Relaxed structures from a DFT study of the aqueous equilibrium [Pt(OH)4(H2O)2] ⇌ [Pt(OH)5(H2O)]⁻ + H⁺

They can include metastable forms and fragments. Learned potentials proposed many of the starting structures.

A dissolved species (8 H, 6 O and 1 Pt atoms, singlet), relaxed in B3LYP-D4 in a continuum of water:
15
pbc="F F F"
Pt -0.105 -0.007 -0.028
O 1.737 -0.732 -0.757
O 0.929 0.916 1.563
O 0.169 1.63 -1.166
O -1.781 0.745 0.657
O -1.031 -0.932 -1.488
O -0.296 -1.641 1.13
H 1.657 -0.981 -1.697
H 1.968 -1.557 -0.289
H 1.277 1.779 1.268
H 0.313 1.121 2.291
H -0.618 2.186 -1.052
H -2.223 0.007 1.11
H -1.188 -0.247 -2.16
H -0.807 -2.288 0.619

A dissolved species (8 H, 6 O and 1 Pt atoms, singlet), relaxed in B3LYP-D4 in a continuum of water:
15
pbc="F F F"
Pt -0.032 0.17 -0.03
O 0.439 0.639 1.873
O -0.835 1.926 -0.369
O 0.762 -1.75 0.335
O -0.511 -0.413 -1.894
O 1.71 0.812 -0.653
O -1.92 -0.471 0.666
H 1.193 1.248 1.841
H -0.095 2.495 -0.642
H 1.162 -1.758 1.226
H 1.494 -1.945 -0.281
H -0.956 0.348 -2.301
H 1.699 0.662 -1.614
H -2.201 -1.293 0.223
H -1.91 -0.67 1.62

A dissolved species (8 H, 6 O and 1 Pt atoms, singlet), relaxed in B3LYP-D4 in a continuum of water:
15
pbc="F F F"
Pt -0.045 -0.067 0.106
O 1.159 -0.807 -1.461
O -1.232 0.95 -1.315
O 1.118 1.571 0.228
O 1.097 -1 1.397
O -1.204 -1.701 -0.095
O -1.231 0.59 1.522
H 1.61 -1.627 -1.182
H 1.873 -0.171 -1.652
H -2.089 1.19 -0.915
H -0.821 1.796 -1.575
H 1.811 1.377 0.878
H 0.627 -1.83 1.59
H -1.89 -1.643 0.589
H -0.783 1.373 1.885

A dissolved species (8 H, 6 O and 1 Pt atoms, singlet), relaxed in B3LYP-D4 in a continuum of water:
15
pbc="F F F"
Pt 0.104 0.006 0.071
O 1.888 -0.793 -0.07
O -1.842 0.814 0.202
O -0.533 -1.561 1.163
O 0.686 1.571 -1.054
O 0.586 0.976 1.705
O -0.444 -0.995 -1.705
H 2.422 -0.128 -0.536
H -1.854 1.553 0.838
H -2.469 0.156 0.556
H 0.219 -2.166 1.254
H 1.034 2.242 -0.447
H 0.444 0.335 2.422
H -0.491 -0.371 -2.454
H 0.25 -1.637 -1.946

A dissolved species with 12 outer waters (32 H, 18 O and 1 Pt atoms, singlet), relaxed in B3LYP-D4 in a continuum of water:
51
pbc="F F F"
Pt -0.061 0.01 -0.477
O 1.829 -0.256 -1.328
O 0.946 0.948 1.074
O -0.236 1.753 -1.487
O -1.85 0.37 0.29
O -0.923 -0.969 -1.984
O 0.185 -1.702 0.57
H 1.708 -0.535 -2.294
H 2.313 -1 -0.849
H 1.217 1.872 0.777
H 0.411 1.054 1.918
H -1.18 1.96 -1.562
H -2.188 -0.437 0.745
H -1.737 -0.471 -2.21
H -0.436 -2.365 0.21
O -0.616 -1.54 3.106
H -0.258 -1.584 2.175
H -0.632 -0.579 3.302
O -2.976 -1.878 1.559
H -2.256 -1.888 2.225
H -2.672 -2.48 0.849
O -0.464 1.255 3.297
H -1.198 1.815 2.929
H -0.038 1.775 3.995
O -1.935 -3.145 -0.748
H -1.616 -2.424 -1.353
H -1.742 -3.983 -1.192
O 1.468 3.265 -0.067
H 2.278 3.043 -0.576
H 0.747 2.932 -0.661
O 1.18 2.017 -3.779
H 0.596 1.943 -2.979
H 2.06 2.167 -3.387
O -3.383 0.571 -1.953
H -4.146 -0.024 -1.905
H -2.974 0.538 -1.052
O 1.423 -2.648 4.587
H 2.17 -2.038 4.498
H 0.696 -2.231 4.063
O 1.122 -0.765 -3.785
H 1.138 0.2 -3.995
H 0.243 -0.9 -3.353
O -2.375 2.47 1.848
H -2.182 1.742 1.195
H -2.048 3.281 1.429
O 2.725 -2.259 0.108
H 1.782 -2.202 0.435
H 3.279 -1.982 0.854
O 3.342 2.094 -1.786
H 4.303 1.987 -1.716
H 2.96 1.22 -1.559

A dissolved species with 12 outer waters (32 H, 18 O and 1 Pt atoms, singlet), relaxed in B3LYP-D4 in a continuum of water:
51
pbc="F F F"
Pt 0.148 -0.016 0.402
O 1.922 -1.011 -0.033
O 1.102 0.6 2.132
O 0.899 1.571 -0.605
O -1.504 1.001 0.831
O -0.754 -0.748 -1.213
O -0.517 -1.62 1.436
H 1.77 -1.591 -0.848
H 2.094 -1.652 0.72
H 1.603 1.452 1.973
H 0.483 0.748 2.93
H 0.154 2.163 -0.824
H -2.256 0.391 0.685
H -0.853 -0.034 -1.887
H -0.998 -2.186 0.81
O -1.815 2.887 2.732
H -1.258 3.64 2.486
H -1.694 2.227 2.001
O -0.443 0.978 4.178
H -1.058 0.206 4.089
H -0.959 1.745 3.837
O -1.972 -1.221 3.639
H -1.488 -1.375 2.78
H -2.872 -0.974 3.38
O 1.716 1.217 -3.11
H 2.256 1.987 -3.342
H 1.506 1.31 -2.135
O -1.104 1.155 -3.267
H -1.354 1.875 -2.65
H -0.139 1.272 -3.398
O -3.297 -0.999 -0.242
H -3.927 -0.598 -0.858
H -2.434 -1.007 -0.727
O 2.289 -1.207 -4.223
H 1.785 -1.257 -5.049
H 2.111 -0.301 -3.866
O -1.672 2.843 -1.123
H -1.759 2.228 -0.348
H -1.93 3.723 -0.811
O 0.805 -4.866 -0.836
H 0.211 -5.408 -1.375
H 0.92 -4.035 -1.351
O 1.874 -2.724 1.997
H 2.22 -2.371 2.831
H 0.922 -2.442 1.967
O 2.394 2.742 1.253
H 2.02 3.597 1.516
H 1.882 2.465 0.442
O 1.127 -2.421 -2.079
H 1.531 -2.085 -2.918
H 0.31 -1.872 -1.93

A dissolved species with 12 outer waters (32 H, 18 O and 1 Pt atoms, singlet), relaxed in B3LYP-D4 in a continuum of water:
51
pbc="F F F"
Pt -1.054 -0.134 0.56
O 0.918 -0.614 0.123
O -0.375 0.618 2.362
O -0.788 1.632 -0.366
O -2.904 0.416 1.005
O -1.681 -0.947 -1.14
O -1.308 -1.925 1.476
H 1.11 -0.506 -0.867
H 1.05 -1.597 0.296
H 0.079 1.519 2.311
H -1.157 0.718 2.989
H -1.546 2.189 -0.125
H -3.495 -0.246 0.612
H -1.837 -0.217 -1.762
H -2.085 -2.341 1.051
O 0.838 -3.228 0.498
H -0.007 -2.952 0.944
H 0.571 -3.363 -0.437
O -0.025 -2.857 -2.155
H -0.512 -3.434 -2.761
H -0.681 -2.185 -1.831
O 1.494 -0.536 -2.427
H 2.483 -0.488 -2.433
H 1.217 -1.456 -2.614
O -3.516 -2.744 -0.259
H -3.367 -3.598 -0.691
H -2.95 -2.103 -0.755
O -2.051 -2.045 4.052
H -1.718 -2.013 3.111
H -1.261 -2.19 4.595
O 3.35 0.979 0.375
H 2.775 1.75 0.138
H 2.692 0.288 0.569
O 0.833 2.962 2.426
H 1.214 3.153 1.539
H 1.593 2.905 3.026
O 4.128 0.011 -2.083
H 3.944 0.369 -1.176
H 4.757 -0.714 -1.947
O 1.543 2.947 -0.206
H 0.688 2.442 -0.285
H 1.66 3.37 -1.087
O -2.644 0.632 3.708
H -2.997 0.552 2.788
H -2.535 -0.306 3.996
O 1.623 3.698 -2.885
H 1.167 4.518 -3.127
H 0.955 2.978 -3.031
O -0.151 1.608 -3.024
H 0.453 0.834 -2.986
H -0.487 1.652 -2.094

A dissolved species (7 H, 6 O and 1 Pt atoms, charge -1, singlet), relaxed in B3LYP-D4 in a continuum of water:
14
pbc="F F F"
Pt 0.136 0 -0.067
O -0.115 -0.035 -2.07
O 0.955 1.836 -0.286
O -0.762 -1.797 0.112
O -1.747 0.921 0.198
O 0.411 0.125 1.929
O 1.875 -0.893 -0.281
H 0.202 -0.756 2.277
H -0.049 -2.45 0.035
H 1.339 2.063 0.574
H 1.986 -0.968 -1.244
H -0.599 -0.855 -2.252
H -1.942 0.953 1.154
H -1.69 1.854 -0.081

A dissolved species (7 H, 6 O and 1 Pt atoms, charge -1, singlet), relaxed in B3LYP-D4 in a continuum of water:
14
pbc="F F F"
Pt 0.159 0.007 0.046
O -0.162 0.107 -1.944
O 0.925 1.879 -0.007
O -0.676 -1.825 0.149
O -1.742 0.842 0.441
O 0.501 -0.003 2.037
O 1.916 -0.808 -0.294
H 0.263 -0.895 2.334
H 0.054 -2.45 0.009
H 1.028 2.102 -0.945
H 1.976 -0.847 -1.264
H -0.619 -0.718 -2.173
H -1.89 0.821 1.406
H -1.733 1.788 0.205

A dissolved species (7 H, 6 O and 1 Pt atoms, charge -1, singlet), relaxed in B3LYP-D4 in a continuum of water:
14
pbc="F F F"
Pt -0.002 -0.023 -0.145
O 1.364 -1.307 -0.904
O -0.815 -1.55 0.901
O 0.888 1.497 -1.131
O -1.355 1.253 0.633
O -1.193 -0.338 -1.678
O 1.317 0.329 1.468
H 1.067 -2.192 -0.644
H -1.722 -1.286 1.119
H 0.486 1.504 -2.013
H -1.121 2.122 0.27
H -1.978 0.203 -1.486
H 0.934 -0.025 2.291
H 2.132 -0.187 1.319

A dissolved species (7 H, 6 O and 1 Pt atoms, charge -1, singlet), relaxed in B3LYP-D4 in a continuum of water:
14
pbc="F F F"
Pt -0.101 0.063 -0.062
O 1.514 0.102 1.301
O 0.644 1.662 -1.047
O 1 -1.137 -1.258
O -1.633 0.019 -1.293
O -1.119 1.297 1.168
O -0.822 -1.539 0.933
H -1.505 -1.187 1.525
H 1.178 1.301 -1.772
H 0.625 -2.027 -1.176
H 2.313 -0.244 0.86
H -1.959 1.475 0.717
H -1.46 0.746 -1.915
H 1.326 -0.531 2.019

A dissolved species (5 H, 5 O and 1 Pt atoms, charge -1, singlet), relaxed in B3LYP-D4 in a continuum of water:
11
pbc="F F F"
Pt -0.1 -0.373 -0.231
O -1.408 -1.728 0.424
O 1.136 -0.796 1.296
O 1.258 0.839 -1.085
O -0.655 1.205 0.746
O -1.266 -0.174 -1.845
H -1.089 -2.027 1.292
H -0.85 0.482 -2.426
H 0.989 -0.112 1.969
H 2.049 0.79 -0.524
H -0.063 1.894 0.385

A dissolved species (5 H, 5 O and 1 Pt atoms, charge -1, singlet), relaxed in B3LYP-D4 in a continuum of water:
11
pbc="F F F"
Pt -0.36 -0.191 -0.047
O -1.272 -0.146 -1.829
O 0.404 -0.435 1.796
O 0.79 -1.676 -0.769
O 1.151 0.949 -0.457
O -1.692 1.126 0.635
H 1.207 0.11 1.839
H 1.776 0.321 -0.869
H -1.454 1.317 1.557
H 1.285 -2.018 -0.007
H -1.835 0.643 -1.85

A dissolved species (5 H, 5 O and 1 Pt atoms, charge -1, singlet), relaxed in B3LYP-D4 in a continuum of water:
11
pbc="F F F"
Pt 0.195 -0.306 -0.129
O 1.847 -0.137 0.982
O -0.446 -1.787 1.044
O -0.846 1.161 0.59
O -1.328 -0.653 -1.397
O 0.962 1.046 -1.409
H 1.689 -0.591 1.825
H -1.303 -2.071 0.686
H -0.555 1.915 0.041
H -1.988 0.041 -1.235
H 1.774 1.382 -0.998

A dissolved species (7 H, 6 O and 1 Pt atoms, charge -1, singlet), relaxed in B3LYP-D4 in a continuum of water:
14
pbc="F F F"
Pt 0.086 -0.095 0.046
O 0.36 1.769 0.774
O 0.467 0.61 -1.808
O -0.311 -0.784 1.903
O -0.278 -1.925 -0.727
O 1.98 -0.564 0.29
O -1.965 0.361 -0.187
H 0.589 -2.356 -0.79
H 2.416 -0.238 -0.515
H 0.739 1.533 -1.687
H -0.427 -1.741 1.797
H 0.661 1.667 1.69
H -2.178 1.159 0.331
H -2.139 0.604 -1.115

A dissolved species (7 H, 6 O and 1 Pt atoms, charge -1, singlet), relaxed in B3LYP-D4 in a continuum of water:
14
pbc="F F F"
Pt -0.056 -0.286 -0.093
O -1.347 0.708 1.096
O 1.287 -1.31 -1.204
O -1.436 -1.621 -0.524
O 0.562 -1.365 1.5
O -0.663 0.759 -1.714
O 1.437 1.149 0.326
H -1.848 1.291 0.505
H 1.158 -0.997 -2.113
H -2.203 -1.356 0.009
H -0.005 -1.101 2.241
H -0.089 1.537 -1.779
H 2.146 0.743 0.859
H 1.057 1.848 0.891

A dissolved species (7 H, 6 O and 1 Pt atoms, charge -1, singlet), relaxed in B3LYP-D4 in a continuum of water:
14
pbc="F F F"
Pt -0.272 0.008 -0.07
O -1.496 1.018 1.187
O -1.876 -0.898 -0.765
O 0.01 -1.429 1.318
O 0.89 -1.008 -1.368
O -0.47 1.482 -1.442
O 1.405 1.014 0.725
H -0.945 1.658 1.663
H -1.534 -1.52 -1.428
H -0.662 -1.269 1.999
H 1.153 -1.824 -0.914
H -0.125 1.121 -2.273
H 2.05 1.222 0.023
H 1.872 0.424 1.346

A dissolved species with 12 outer waters (31 H, 18 O and 1 Pt atoms, charge -1, singlet), relaxed in B3LYP-D4 in a continuum of water:
50
pbc="F F F"
Pt 0.21 0.261 0.357
O 1.362 -1.1 -0.606
O -0.763 -1.222 1.336
O 1.263 1.723 -0.567
O -0.919 1.633 1.335
O -1.089 0.167 -1.15
O 1.593 0.395 1.904
H 0.962 -1.979 -0.479
H -1.733 -1.07 1.291
H 0.982 1.742 -1.504
H -0.49 2.504 1.207
H -1.9 0.633 -0.874
H 1.23 -0.085 2.71
H 2.445 -0.063 1.625
O 0.669 3.965 0.72
H 0.953 3.2 0.143
H 0.211 4.576 0.123
O 0.246 -0.886 3.783
H -0.295 -0.112 4.067
H -0.23 -1.177 2.957
O 1.9 -0.839 -3.249
H 1.72 -0.927 -2.275
H 1.288 -1.49 -3.661
O -0.012 -2.638 -4.231
H -0.651 -2.525 -3.477
H -0.477 -2.291 -5.007
O -1.652 -2.32 -2.083
H -1.471 -1.405 -1.741
H -1.261 -2.898 -1.394
O 3.941 1.643 -0.576
H 4.233 2.384 -0.025
H 2.943 1.692 -0.568
O 3.653 -0.777 0.74
H 3.961 0.051 0.302
H 2.905 -1.067 0.15
O -0.266 -3.461 0.053
H -0.503 -2.691 0.651
H -0.215 -4.246 0.617
O -3.289 1.515 0.223
H -2.431 1.709 0.707
H -3.808 2.332 0.226
O 0.195 1.363 -3.245
H 0.856 0.645 -3.392
H -0.416 0.952 -2.586
O -3.574 -0.976 1.271
H -3.925 -0.944 2.173
H -3.642 -0.05 0.937
O -1.293 1.415 3.98
H -2.237 1.246 4.112
H -1.178 1.494 2.991

A dissolved species with 12 outer waters (31 H, 18 O and 1 Pt atoms, charge -1, singlet), relaxed in B3LYP-D4 in a continuum of water:
50
pbc="F F F"
Pt 0.146 0.211 0.424
O 1.353 -1.129 -0.502
O -0.952 -1.299 1.216
O 1.305 1.697 -0.306
O -1.045 1.557 1.361
O -0.983 0.241 -1.206
O 1.38 0.222 2.107
H 0.926 -2.004 -0.451
H -1.909 -1.113 1.087
H 1.143 1.783 -1.271
H -0.593 2.424 1.318
H -1.776 0.764 -1
H 0.935 -0.299 2.842
H 2.245 -0.238 1.879
O -3.731 -0.94 0.899
H -4.147 -0.959 1.774
H -3.741 0.011 0.631
O 1.161 1.925 -3.129
H 1.464 0.98 -3.204
H 1.915 2.455 -3.425
O 3.964 1.558 -0.046
H 4.324 1.527 -0.945
H 2.972 1.609 -0.167
O 3.516 -0.941 1.063
H 3.884 -0.103 0.694
H 2.816 -1.177 0.395
O 1.919 -0.667 -3.094
H 1.706 -0.845 -2.137
H 1.27 -1.21 -3.598
O -1.678 -2.143 -2.248
H -1.319 -2.783 -1.599
H -1.45 -1.26 -1.847
O -3.34 1.625 0.086
H -3.881 2.41 0.257
H -2.503 1.727 0.63
O -0.179 -1.139 3.763
H -0.578 -1.363 2.876
H -0.72 -0.362 4.038
O -0.042 -2.154 -4.412
H 0.227 -3.069 -4.586
H -0.665 -2.21 -3.638
O -0.384 -3.469 -0.144
H -0.661 -2.726 0.473
H -0.37 -4.279 0.385
O 0.622 3.89 1.012
H 0.221 4.523 0.399
H 0.952 3.142 0.436
O -1.657 1.204 3.947
H -1.452 1.335 2.978
H -2.614 1.061 3.985

A dissolved species with 12 outer waters (31 H, 18 O and 1 Pt atoms, charge -1, singlet), relaxed in B3LYP-D4 in a continuum of water:
50
pbc="F F F"
Pt 0.348 0.285 0.694
O 1.857 -0.871 -0.02
O -0.48 -1.301 1.652
O 1.199 1.856 -0.259
O -1.112 1.431 1.482
O -0.747 -0.134 -0.899
O 1.494 0.749 2.381
H 1.578 -1.808 0.044
H -1.443 -1.215 1.545
H 1.27 1.589 -1.189
H -1.146 2.271 0.991
H -1.234 0.679 -1.18
H 1.161 0.211 3.159
H 2.446 0.468 2.216
O 2.882 -0.358 -2.416
H 2.532 -0.542 -1.496
H 3.651 -0.938 -2.515
O -0.692 3.726 -0.299
H -0.382 4.643 -0.272
H 0.12 3.145 -0.317
O -2.219 2.017 -1.869
H -1.813 2.753 -1.364
H -3.078 1.824 -1.426
O -0.391 -3.665 -2.17
H -0.252 -4.397 -2.789
H -0.057 -2.845 -2.624
O -4.573 1.208 -0.645
H -4.2 0.781 0.169
H -5.137 1.925 -0.317
O 3.867 -0.028 1.522
H 4.043 0.837 1.082
H 3.259 -0.488 0.882
O 3.77 2.461 0.309
H 4.213 2.553 -0.548
H 2.819 2.26 0.089
O 0.371 -0.912 4.121
H -0.31 -0.495 4.672
H -0.092 -1.171 3.272
O -3.326 0.038 1.474
H -2.508 0.627 1.501
H -3.751 0.145 2.338
O 0.312 -1.233 -3.123
H 1.267 -1.013 -3.06
H -0.07 -0.793 -2.316
O 0.664 -3.444 0.422
H 0.105 -2.764 0.873
H 0.261 -3.579 -0.462
O -2.554 -2.199 -1.005
H -1.977 -2.86 -1.434
H -1.946 -1.431 -0.874

A dissolved species with 12 outer waters (31 H, 18 O and 1 Pt atoms, charge -1, singlet), relaxed in B3LYP-D4 in a continuum of water:
50
pbc="F F F"
Pt 0.13 -0.26 0.016
O 1.451 -1.194 -1.22
O -0.55 -2.069 0.623
O 0.799 1.558 -0.54
O -1.117 0.655 1.308
O -1.195 -0.262 -1.467
O 1.573 -0.24 1.516
H 0.928 -1.755 -1.824
H -1.348 -1.899 1.148
H 1.439 1.437 -1.267
H -1.858 1.038 0.802
H -1.956 0.297 -1.203
H 1.215 -0.577 2.401
H 2.281 -0.903 1.267
O 3.117 -2.224 0.595
H 2.569 -2.01 -0.208
H 2.574 -2.876 1.089
O -2.992 1.718 -0.602
H -3.889 1.934 -0.894
H -2.392 2.424 -0.963
O -0.318 5.27 0.433
H 0.207 6.001 0.075
H 0.346 4.637 0.811
O 1.352 3.317 1.382
H 2.299 3.518 1.375
H 1.225 2.619 0.678
O 0.76 -1.296 3.778
H -0.215 -1.121 3.778
H 0.855 -2.211 3.436
O -0.907 -4.216 -0.953
H -0.816 -3.42 -0.361
H -1.821 -4.514 -0.836
O -0.565 -2.413 -3.051
H -0.729 -3.158 -2.431
H -0.95 -1.64 -2.579
O -1.01 3.319 -1.47
H -0.342 2.651 -1.151
H -0.851 4.097 -0.89
O -1.874 -0.663 3.462
H -1.645 -0.134 2.638
H -2.228 -0.021 4.095
O -0.436 1.2 -3.651
H -0.597 2.111 -3.355
H -0.696 0.655 -2.863
O 1.124 -3.514 2.106
H 0.829 -4.436 2.122
H 0.463 -3.022 1.536
O 2.281 0.715 -2.962
H 1.407 0.931 -3.354
H 2.073 -0.056 -2.373

A dissolved species with 12 outer waters (31 H, 18 O and 1 Pt atoms, charge -1, singlet), relaxed in B3LYP-D4 in a continuum of water:
50
pbc="F F F"
Pt 0.202 0.078 0.545
O 1.173 -1.101 -0.786
O -0.88 -1.511 1.166
O 1.344 1.648 -0.041
O -0.76 1.245 1.895
O -1.117 0.507 -0.871
O 1.64 -0.31 1.998
H 0.63 -1.899 -0.936
H -1.83 -1.325 1.013
H 0.92 2.012 -0.835
H -0.194 2.03 2.039
H -1.813 1.075 -0.479
H 1.265 -0.965 2.665
H 2.443 -0.728 1.559
O -3.657 -1.414 0.42
H -4.047 -0.532 0.514
H -3.437 -1.482 -0.531
O 0.235 -1.926 3.546
H -0.198 -1.207 4.063
H -0.315 -1.943 2.717
O 3.879 1.193 -0.749
H 4.424 1.955 -0.503
H 2.951 1.411 -0.449
O 2.324 0.016 -2.926
H 3.005 0.551 -2.479
H 1.873 -0.442 -2.163
O -2.363 -1.506 -2.116
H -2.257 -1.292 -3.069
H -1.867 -0.774 -1.656
O -0.144 1.26 -3.311
H -0.503 1.059 -2.41
H 0.777 0.911 -3.27
O -1.129 0.333 4.396
H -0.669 0.964 4.97
H -0.993 0.681 3.469
O 3.534 -1.31 0.445
H 3.904 -0.465 0.104
H 2.727 -1.425 -0.127
O -0.699 -3.35 -0.832
H -0.77 -2.82 0.003
H -1.307 -2.858 -1.429
O -2.901 2.174 0.629
H -2.168 1.864 1.233
H -3.704 1.747 0.961
O 1.17 3.423 1.947
H 1.867 3.211 2.586
H 1.343 2.824 1.169
O -1.701 -0.544 -4.675
H -1.088 0.114 -4.254
H -1.12 -1.154 -5.154

A dissolved species with 12 outer waters (31 H, 18 O and 1 Pt atoms, charge -1, singlet), relaxed in B3LYP-D4 in a continuum of water:
50
pbc="F F F"
Pt 0.678 0.216 -0.384
O 2.209 -0.835 -1.184
O 0.111 -1.425 0.652
O 1.351 1.856 -1.367
O -0.867 1.273 0.401
O -0.419 -0.309 -1.96
O 1.865 0.817 1.217
H 2.01 -1.776 -1.056
H -0.858 -1.442 0.816
H 1.178 1.722 -2.319
H -0.647 2.221 0.312
H -1.288 0.133 -1.864
H 1.687 0.217 2.012
H 2.826 0.659 0.964
O -2.541 -1.797 1.484
H -2.656 -0.894 1.853
H -3.035 -1.817 0.635
O 0.094 3.926 -0.265
H 0.632 3.232 -0.74
H 0.684 4.274 0.42
O 4.235 0.241 0.186
H 3.63 -0.294 -0.398
H 4.328 1.091 -0.305
O -0.724 0.086 4.668
H -1.324 0.407 3.947
H -0.41 0.888 5.111
O -3.578 -1.935 -1.07
H -2.814 -2.373 -1.53
H -4.374 -2.416 -1.339
O 0.735 0.901 -4.066
H 0.055 1.409 -4.532
H 0.239 0.38 -3.378
O 1.247 -0.964 3.023
H 0.738 -1.301 2.235
H 0.566 -0.611 3.644
O -1.307 -2.832 -2.268
H -0.713 -3.364 -1.698
H -0.923 -1.918 -2.186
O 3.92 2.601 -1.238
H 3.944 3.394 -0.682
H 2.955 2.343 -1.277
O -2.283 0.757 2.546
H -1.707 1.001 1.758
H -2.966 1.441 2.603
O -2.988 0.836 -1.252
H -2.322 1.016 -0.541
H -3.284 -0.088 -1.116
O 0.755 -3.685 -0.55
H 0.849 -4.394 0.102
H 0.508 -2.866 -0.025
